Relaxed structures: P63mc Ru7B3(11-20) on Fm-3m RbCl(110)

1 cell of Ru7B3(11-20) on 2 of RbCl(110), with [0001] along [1-10]; the film is strained by +1.5% and −1.4% in the plane and +0.1% along its normal. The learned potential PET-MAD placed the film on the substrate, for up to three pairs of terminations. DFT then relaxed up to 6 Å on each side of the interface, with the rest of the substrate held and the rest of the film rigid, and the same atoms of each slab alone.

The interface (24 B, 16 Cl, 16 Rb and 56 Ru atoms), relaxed in r2SCAN+rVV10:
112
Lattice="4.634 0 0 0 13.1069 0 0 0 46.08" pbc="T T F"
Rb 2.311 3.276 7.069
Cl 2.326 6.552 7.063
Rb 2.311 9.83 7.069
Cl 2.326 13.105 7.063
Rb 0.005 0.005 9.284
Cl 4.631 3.28 9.253
Rb 0.005 6.558 9.284
Cl 4.631 9.834 9.253
Cl 2.317 0 11.63
Rb 2.317 3.277 11.63
Cl 2.317 6.553 11.63
Rb 2.317 9.83 11.63
Rb 0 0 13.947
Cl 0 3.277 13.947
Rb 0 6.553 13.947
Cl 0 9.83 13.947
Cl 2.317 0 16.264
Rb 2.317 3.277 16.264
Cl 2.317 6.553 16.264
Rb 2.317 9.83 16.264
Rb 0 0 18.581
Cl 0 3.277 18.581
Rb 0 6.553 18.581
Cl 0 9.83 18.581
Cl 2.299 6.512 20.803
Rb 2.548 3.209 20.929
Cl 2.29 13.086 20.889
Rb 2.051 9.827 21.018
Rb 4.601 6.33 22.988
Rb 4.575 0.044 23.244
Cl 0.668 3.163 23.39
Cl 4.109 9.878 23.371
Ru 1.336 3.122 25.787
Ru 3.717 10.181 25.776
B 2.614 1.468 25.957
Ru 2.232 5.799 25.962
Ru 4.54 7.53 25.986
B 0.341 11.817 26.002
B 2.385 7.917 26.099
B 0.08 5.396 26.173
Ru 4.496 0.884 26.707
Ru 3.627 3.613 26.689
Ru 1.372 9.693 26.687
Ru 2.197 12.431 26.689
Ru 2.218 1.669 28.033
B 0.345 2.59 27.98
Ru 1.396 4.517 28.038
B 2.675 10.735 28.006
Ru 3.718 6.13 28.064
Ru 1.407 7.204 28.065
Ru 3.741 8.815 28.054
Ru 4.553 11.648 28.052
Ru 4.544 0.909 29.401
Ru 3.743 3.661 29.38
Ru 1.438 9.661 29.391
Ru 2.235 12.422 29.401
B 0.314 5.408 29.65
B 2.647 7.914 29.643
B 2.599 1.355 30.144
B 0.295 11.983 30.154
Ru 1.41 3.11 30.365
Ru 2.263 5.872 30.408
Ru 4.587 7.445 30.412
Ru 3.737 10.22 30.371
Ru 1.414 0.641 31.749
Ru 3.739 2.29 31.749
B 2.629 4.18 31.744
Ru 4.562 5.037 31.75
Ru 2.252 8.286 31.745
B 0.311 9.141 31.749
Ru 1.424 11.033 31.748
Ru 3.733 12.679 31.746
Ru 1.426 3.116 33.137
Ru 2.249 5.858 33.114
Ru 4.565 7.468 33.118
Ru 3.739 10.211 33.132
B 2.615 1.34 33.357
B 0.3 11.982 33.359
B 0.303 5.43 33.865
B 2.616 7.893 33.867
Ru 4.567 0.912 34.105
Ru 3.74 3.662 34.094
Ru 1.424 9.663 34.088
Ru 2.245 12.414 34.111
B 2.633 10.727 35.449
Ru 2.24 1.725 35.454
B 0.314 2.594 35.451
Ru 1.427 4.479 35.463
Ru 3.727 6.115 35.457
Ru 1.408 7.204 35.457
Ru 3.741 8.844 35.462
Ru 4.554 11.603 35.456
Ru 4.586 0.923 36.819
Ru 3.712 3.675 36.837
Ru 1.395 9.648 36.839
Ru 2.27 12.395 36.819
B 0.313 5.454 37.073
B 2.628 7.868 37.07
B 2.615 1.355 37.551
B 0.299 11.966 37.552
Ru 1.372 3.111 37.815
Ru 2.307 5.859 37.817
Ru 4.623 7.463 37.815
Ru 3.686 10.213 37.819
Ru 1.351 0.62 39.011
Ru 3.777 2.243 38.995
B 2.681 4.136 39.04
Ru 4.564 4.938 39.003
Ru 2.244 8.379 38.999
B 0.364 9.189 39.037
Ru 1.457 11.079 38.997
Ru 3.669 12.705 39.008

The strained slab of P63mc Ru7B3(11-20) alone (24 B and 56 Ru atoms), relaxed in r2SCAN+rVV10:
80
Lattice="4.634 0 0 0 13.1069 0 0 0 26.88" pbc="T T F"
B 2.618 1.473 6.93
Ru 1.332 3.137 6.868
Ru 2.214 5.77 6.897
Ru 4.531 7.546 6.897
Ru 3.649 10.18 6.868
B 0.304 11.842 6.93
B 0.08 5.382 7.054
B 2.397 7.935 7.054
Ru 4.499 0.897 7.644
Ru 2.182 12.421 7.643
Ru 3.643 3.62 7.654
Ru 1.326 9.697 7.654
Ru 2.24 1.645 8.999
B 0.378 2.597 8.968
Ru 1.424 4.549 9.027
Ru 3.71 6.111 8.979
Ru 1.392 7.205 8.978
Ru 3.742 8.767 9.026
B 2.697 10.719 8.967
Ru 4.559 11.672 8.998
Ru 4.535 0.905 10.346
Ru 3.741 3.665 10.336
Ru 1.426 9.652 10.336
Ru 2.219 12.411 10.345
B 0.297 5.412 10.606
B 2.616 7.902 10.603
B 2.597 1.334 11.106
B 0.283 11.983 11.105
Ru 1.411 3.1 11.316
Ru 3.731 10.216 11.316
Ru 2.265 5.871 11.355
Ru 4.584 7.445 11.355
Ru 1.404 0.637 12.703
Ru 3.728 2.286 12.702
B 2.618 4.176 12.698
Ru 4.551 5.034 12.703
Ru 2.242 8.282 12.698
B 0.301 9.137 12.702
Ru 1.414 11.029 12.701
Ru 3.723 12.675 12.7
Ru 1.415 3.112 14.091
Ru 2.238 5.854 14.068
Ru 4.554 7.464 14.072
Ru 3.728 10.207 14.085
B 2.604 1.336 14.311
B 0.29 11.979 14.313
B 0.292 5.426 14.818
B 2.605 7.889 14.821
Ru 3.729 3.658 15.047
Ru 1.414 9.659 15.041
Ru 4.557 0.908 15.059
Ru 2.235 12.41 15.064
Ru 2.229 1.721 16.407
B 0.303 2.59 16.405
Ru 1.417 4.475 16.417
Ru 3.716 6.111 16.41
Ru 1.398 7.2 16.411
Ru 3.731 8.84 16.415
B 2.622 10.723 16.402
Ru 4.543 11.599 16.409
Ru 4.575 0.919 17.773
Ru 3.701 3.671 17.791
Ru 1.384 9.644 17.792
Ru 2.259 12.391 17.773
B 0.302 5.45 18.027
B 2.617 7.864 18.023
B 2.604 1.351 18.505
B 0.289 11.962 18.505
Ru 1.361 3.107 18.769
Ru 2.296 5.855 18.77
Ru 4.612 7.459 18.768
Ru 3.675 10.209 18.773
Ru 3.766 2.239 19.949
Ru 1.341 0.616 19.964
B 2.67 4.132 19.994
Ru 4.553 4.934 19.956
Ru 2.234 8.375 19.953
B 0.354 9.185 19.991
Ru 1.446 11.075 19.95
Ru 3.659 12.701 19.961

The interface (24 B, 16 Cl, 16 Rb and 56 Ru atoms), relaxed in r2SCAN+rVV10:
112
Lattice="4.634 0 0 0 13.1069 0 0 0 46.08" pbc="T T F"
Rb 2.311 3.276 7.081
Cl 2.326 6.552 7.074
Rb 2.311 9.83 7.081
Cl 2.326 13.105 7.074
Rb 0.005 0.005 9.296
Cl 4.631 3.28 9.265
Rb 0.005 6.558 9.296
Cl 4.631 9.834 9.265
Cl 2.317 0 11.642
Rb 2.317 3.277 11.642
Cl 2.317 6.553 11.642
Rb 2.317 9.83 11.642
Rb 0 0 13.959
Cl 0 3.277 13.959
Rb 0 6.553 13.959
Cl 0 9.83 13.959
Cl 2.317 0 16.276
Rb 2.317 3.277 16.276
Cl 2.317 6.553 16.276
Rb 2.317 9.83 16.276
Rb 0 0 18.593
Cl 0 3.277 18.593
Rb 0 6.553 18.593
Cl 0 9.83 18.593
Cl 2.375 0.007 20.791
Cl 2.289 6.572 20.865
Rb 2.266 3.297 20.968
Rb 2.505 9.832 21.047
Rb 0.11 13.1 22.939
Rb 4.579 6.568 23.11
Cl 4.536 3.301 23.275
Cl 0.39 9.894 23.444
Ru 4.156 2.992 25.734
Ru 0.266 10.75 25.831
Ru 1.861 1.984 25.934
B 3.113 11.61 25.899
Ru 4.196 0.394 25.968
Ru 1.948 4.643 25.967
B 0.867 6.505 25.981
Ru 2.703 7.386 25.982
Ru 4.165 5.525 27.193
Ru 0.443 8.267 27.153
Ru 2.75 9.819 27.186
Ru 1.804 12.527 27.165
B 0.701 3.71 27.314
B 3.013 1.183 27.435
B 0.762 10.323 27.808
B 3.127 7.805 27.934
Ru 0.424 1.688 28.123
Ru 2.794 3.277 28.087
Ru 1.867 6.055 28.149
Ru 4.152 12.018 28.121
Ru 2.699 0.885 29.52
Ru 0.417 4.065 29.479
B 3.125 4.96 29.503
Ru 4.236 6.852 29.511
Ru 1.902 8.503 29.526
Ru 4.223 9.573 29.491
Ru 1.891 11.208 29.503
B 0.775 13.101 29.489
Ru 0.415 1.68 30.863
Ru 2.731 3.289 30.867
Ru 1.905 6.032 30.88
Ru 4.226 12.044 30.886
B 3.1 7.804 31.108
B 0.781 10.268 31.106
B 3.103 1.251 31.613
B 0.782 3.714 31.616
Ru 4.224 5.484 31.836
Ru 1.906 12.59 31.842
Ru 0.411 8.235 31.859
Ru 2.733 9.84 31.854
Ru 4.224 0.301 33.225
Ru 1.899 1.947 33.224
Ru 4.214 3.016 33.227
Ru 1.905 4.665 33.226
B 0.795 6.555 33.222
Ru 2.728 7.412 33.227
Ru 0.418 10.661 33.222
B 3.112 11.516 33.226
Ru 4.221 5.478 34.597
Ru 0.448 8.233 34.601
Ru 2.765 9.834 34.602
Ru 1.902 12.594 34.596
B 3.104 1.247 34.805
B 0.786 3.716 34.805
B 3.103 7.784 35.292
B 0.78 10.284 35.289
Ru 0.407 1.678 35.575
Ru 2.728 3.285 35.574
Ru 1.912 6.026 35.566
Ru 4.229 12.043 35.562
Ru 2.7 0.926 36.882
Ru 0.389 4.043 36.88
Ru 4.242 6.937 36.881
Ru 1.924 11.13 36.875
B 3.137 4.966 36.976
Ru 1.924 8.476 36.959
Ru 4.241 9.59 36.959
B 0.826 13.098 36.971
Ru 0.331 1.686 38.302
Ru 2.648 3.279 38.304
Ru 1.783 6.015 38.292
Ru 4.098 12.059 38.288
B 3.056 1.13 38.942
B 0.721 3.817 38.941
B 2.931 7.735 38.869
B 0.614 10.337 38.863
Ru 4.112 5.527 39.042
Ru 0.404 8.191 39.023
Ru 2.719 9.881 39.017
Ru 1.791 12.547 39.037

The strained slab of P63mc Ru7B3(11-20) alone (24 B and 56 Ru atoms), relaxed in r2SCAN+rVV10:
80
Lattice="4.634 0 0 0 13.1069 0 0 0 26.88" pbc="T T F"
B 0.829 6.519 6.846
B 3.146 11.568 6.848
Ru 4.255 0.349 6.895
Ru 1.882 1.988 6.868
Ru 4.198 2.997 6.864
Ru 1.939 4.633 6.895
Ru 2.692 7.357 6.892
Ru 0.376 10.732 6.892
Ru 4.171 5.545 8.115
Ru 0.457 8.269 8.104
Ru 2.773 9.819 8.104
Ru 1.853 12.542 8.116
B 3.09 1.194 8.342
B 0.774 3.785 8.34
B 3.124 7.792 8.837
B 0.806 10.296 8.837
Ru 0.465 1.704 9.055
Ru 2.783 3.275 9.055
Ru 1.874 6.058 9.078
Ru 4.191 12.03 9.079
B 0.806 0.006 10.442
B 3.121 4.973 10.442
Ru 2.737 0.894 10.452
Ru 0.419 4.085 10.45
Ru 4.242 6.86 10.459
Ru 1.924 8.503 10.463
Ru 4.241 9.582 10.462
Ru 1.925 11.226 10.461
Ru 0.435 1.686 11.815
Ru 2.752 3.296 11.818
Ru 1.925 6.039 11.832
Ru 4.247 12.051 11.837
B 3.121 7.81 12.059
B 0.801 10.275 12.057
B 3.123 1.258 12.565
B 0.802 3.721 12.567
Ru 4.245 5.491 12.788
Ru 0.432 8.242 12.811
Ru 2.754 9.847 12.806
Ru 1.926 12.597 12.794
Ru 4.245 0.307 14.177
Ru 1.92 1.953 14.175
Ru 4.235 3.023 14.178
Ru 1.925 4.672 14.178
B 0.815 6.562 14.173
Ru 2.749 7.419 14.179
Ru 0.439 10.667 14.174
B 3.132 11.523 14.178
Ru 4.242 5.485 15.549
Ru 1.923 12.601 15.548
Ru 0.468 8.239 15.552
Ru 2.785 9.841 15.553
B 3.125 1.253 15.757
B 0.807 3.722 15.756
B 3.123 7.79 16.243
B 0.8 10.29 16.241
Ru 0.428 1.684 16.526
Ru 2.748 3.292 16.525
Ru 1.932 6.033 16.517
Ru 4.249 12.05 16.513
Ru 2.72 0.932 17.833
Ru 0.409 4.05 17.831
Ru 4.263 6.944 17.833
Ru 1.944 11.136 17.827
B 3.158 4.973 17.927
Ru 1.945 8.482 17.911
Ru 4.261 9.596 17.911
B 0.846 13.104 17.923
Ru 1.803 6.021 19.244
Ru 4.119 12.066 19.239
Ru 0.351 1.693 19.254
Ru 2.668 3.286 19.256
B 2.952 7.742 19.821
B 0.635 10.344 19.815
B 3.077 1.137 19.893
B 0.741 3.824 19.892
Ru 4.132 5.533 19.993
Ru 0.425 8.197 19.975
Ru 2.739 9.887 19.968
Ru 1.811 12.553 19.988

The interface (24 B, 16 Cl, 16 Rb and 56 Ru atoms), relaxed in r2SCAN+rVV10:
112
Lattice="4.634 0 0 0 13.1069 0 0 0 46.08" pbc="T T F"
Rb 2.311 3.276 6.697
Cl 2.326 6.552 6.691
Rb 2.311 9.83 6.697
Cl 2.326 13.105 6.691
Rb 0.005 0.005 8.913
Cl 4.631 3.28 8.882
Rb 0.005 6.558 8.913
Cl 4.631 9.834 8.882
Cl 2.317 0 11.258
Rb 2.317 3.277 11.258
Cl 2.317 6.553 11.258
Rb 2.317 9.83 11.258
Rb 0 0 13.575
Cl 0 3.277 13.575
Rb 0 6.553 13.575
Cl 0 9.83 13.575
Cl 2.317 0 15.892
Rb 2.317 3.277 15.892
Cl 2.317 6.553 15.892
Rb 2.317 9.83 15.892
Rb 0 0 18.209
Cl 0 3.277 18.209
Rb 0 6.553 18.209
Cl 0 9.83 18.209
Cl 2.345 6.567 20.41
Rb 2.085 3.213 20.547
Rb 2.512 9.856 20.53
Cl 2.373 13.06 20.655
Rb 0.06 6.531 22.604
Cl 4.223 3.19 22.738
Cl 0.831 9.753 23.156
Rb 0.199 13.078 23.255
Ru 3.222 3.723 24.913
Ru 2.083 8.883 25.026
B 1.419 4.564 25.055
Ru 2.477 6.417 25.083
Ru 0.063 5.559 26.23
Ru 3.212 1.041 26.333
Ru 1.002 2.742 26.262
B 1.065 7.433 26.256
B 3.526 9.783 26.273
Ru 2.276 11.52 26.336
B 1.112 0.595 26.491
B 3.602 3.114 26.827
Ru 0.804 9.372 27.15
Ru 4.586 12.053 27.122
Ru 2.438 4.94 27.199
Ru 3.306 7.714 27.159
Ru 0.08 1.362 28.427
Ru 2.389 2.465 28.506
Ru 0.128 4.08 28.479
B 3.732 5.995 28.547
Ru 0.955 6.98 28.453
Ru 3.228 10.07 28.493
B 1.356 11.023 28.463
Ru 2.414 12.939 28.546
Ru 3.225 7.706 29.845
Ru 0.925 9.325 29.848
Ru 0.107 12.071 29.836
Ru 2.426 4.935 29.873
B 1.28 0.724 30.105
B 3.626 3.197 30.086
B 1.301 7.276 30.589
B 3.615 9.739 30.591
Ru 3.244 1.153 30.834
Ru 0.932 2.758 30.829
Ru 0.105 5.508 30.818
Ru 2.423 11.509 30.811
Ru 0.927 0.33 32.203
Ru 3.251 3.579 32.197
B 1.31 4.434 32.202
Ru 2.423 6.325 32.2
Ru 0.098 7.972 32.199
Ru 2.413 9.041 32.202
Ru 0.103 10.69 32.202
B 3.627 12.58 32.197
Ru 3.247 1.151 33.567
Ru 0.93 2.761 33.571
Ru 0.104 5.504 33.585
Ru 2.425 11.516 33.59
B 1.299 7.275 33.812
B 3.614 9.74 33.81
B 1.303 0.72 34.289
B 3.595 3.183 34.285
Ru 2.414 4.951 34.527
Ru 3.248 7.687 34.527
Ru 0.942 9.315 34.538
Ru 0.104 12.078 34.523
Ru 0.085 1.443 35.873
Ru 0.083 4.092 35.851
B 3.623 5.991 35.932
Ru 0.891 6.917 35.875
Ru 3.278 10.073 35.924
B 1.377 11.008 35.857
Ru 2.455 12.929 35.896
Ru 2.415 2.536 35.959
Ru 3.135 7.639 37.232
Ru 0.119 12.051 37.218
Ru 2.242 4.959 37.292
Ru 1.043 9.31 37.267
B 1.309 0.797 37.477
B 3.483 3.293 37.801
Ru 0.906 2.815 38.059
Ru 4.566 5.489 38.076
B 1.325 7.101 38.081
B 3.388 9.584 38.11
Ru 3.33 1.154 38.162
Ru 2.41 11.463 38.152
Ru 4.558 8.045 39.217
Ru 0.115 10.636 39.312
Ru 0.94 0.186 39.358
B 3.645 12.534 39.418

The strained slab of P63mc Ru7B3(11-20) alone (24 B and 56 Ru atoms), relaxed in r2SCAN+rVV10:
80
Lattice="4.634 0 0 0 13.1069 0 0 0 28" pbc="T T F"
Ru 3.234 3.68 6.815
B 1.366 4.518 6.778
Ru 2.482 6.376 6.864
Ru 2.221 8.916 6.937
Ru 0.999 2.718 8.009
Ru 0.086 5.541 8.016
Ru 3.234 1.064 8.11
B 1.13 7.411 8.063
B 3.659 9.86 8.068
Ru 2.287 11.514 8.109
B 1.133 0.577 8.309
B 3.622 3.106 8.699
Ru 4.598 12.041 8.903
Ru 2.449 4.953 8.993
Ru 3.365 7.689 8.957
Ru 0.831 9.358 8.96
Ru 0.096 1.376 10.22
Ru 0.988 6.966 10.247
B 1.363 11.032 10.249
Ru 2.402 2.468 10.318
Ru 0.149 4.093 10.272
B 3.731 6.008 10.338
Ru 3.237 10.077 10.288
Ru 2.425 12.942 10.336
Ru 3.248 7.709 11.643
Ru 0.119 12.066 11.636
Ru 2.439 4.935 11.668
Ru 0.947 9.328 11.652
B 1.288 0.722 11.894
B 3.643 3.196 11.885
B 1.315 7.275 12.385
B 3.628 9.738 12.387
Ru 3.257 1.152 12.63
Ru 0.946 2.758 12.625
Ru 0.118 5.507 12.614
Ru 2.436 11.508 12.607
Ru 0.94 0.329 13.998
Ru 3.264 3.578 13.994
B 1.324 4.433 13.998
Ru 2.436 6.325 13.996
Ru 0.111 7.971 13.995
Ru 2.426 9.04 13.998
Ru 0.117 10.689 13.997
B 3.641 12.579 13.993
Ru 3.261 1.15 15.363
Ru 0.943 2.76 15.367
Ru 0.117 5.503 15.381
Ru 2.438 11.515 15.386
B 1.312 7.274 15.608
B 3.627 9.739 15.606
B 1.316 0.719 16.085
B 3.609 3.182 16.081
Ru 2.428 4.95 16.323
Ru 3.262 7.686 16.323
Ru 0.956 9.315 16.334
Ru 0.117 12.077 16.319
Ru 0.097 4.091 17.647
Ru 0.099 1.442 17.669
B 3.637 5.99 17.728
Ru 0.904 6.916 17.671
Ru 3.292 10.072 17.72
B 1.39 11.007 17.653
Ru 2.469 12.928 17.692
Ru 2.428 2.536 17.755
Ru 3.148 7.639 19.028
Ru 0.132 12.05 19.015
Ru 2.255 4.958 19.088
Ru 1.056 9.31 19.063
B 1.322 0.797 19.273
B 3.496 3.293 19.597
Ru 0.919 2.815 19.855
Ru 4.579 5.488 19.872
B 1.339 7.1 19.877
B 3.401 9.583 19.906
Ru 2.423 11.463 19.948
Ru 3.344 1.154 19.958
Ru 4.571 8.044 21.013
Ru 0.128 10.635 21.108
Ru 0.953 0.185 21.154
B 3.658 12.533 21.214
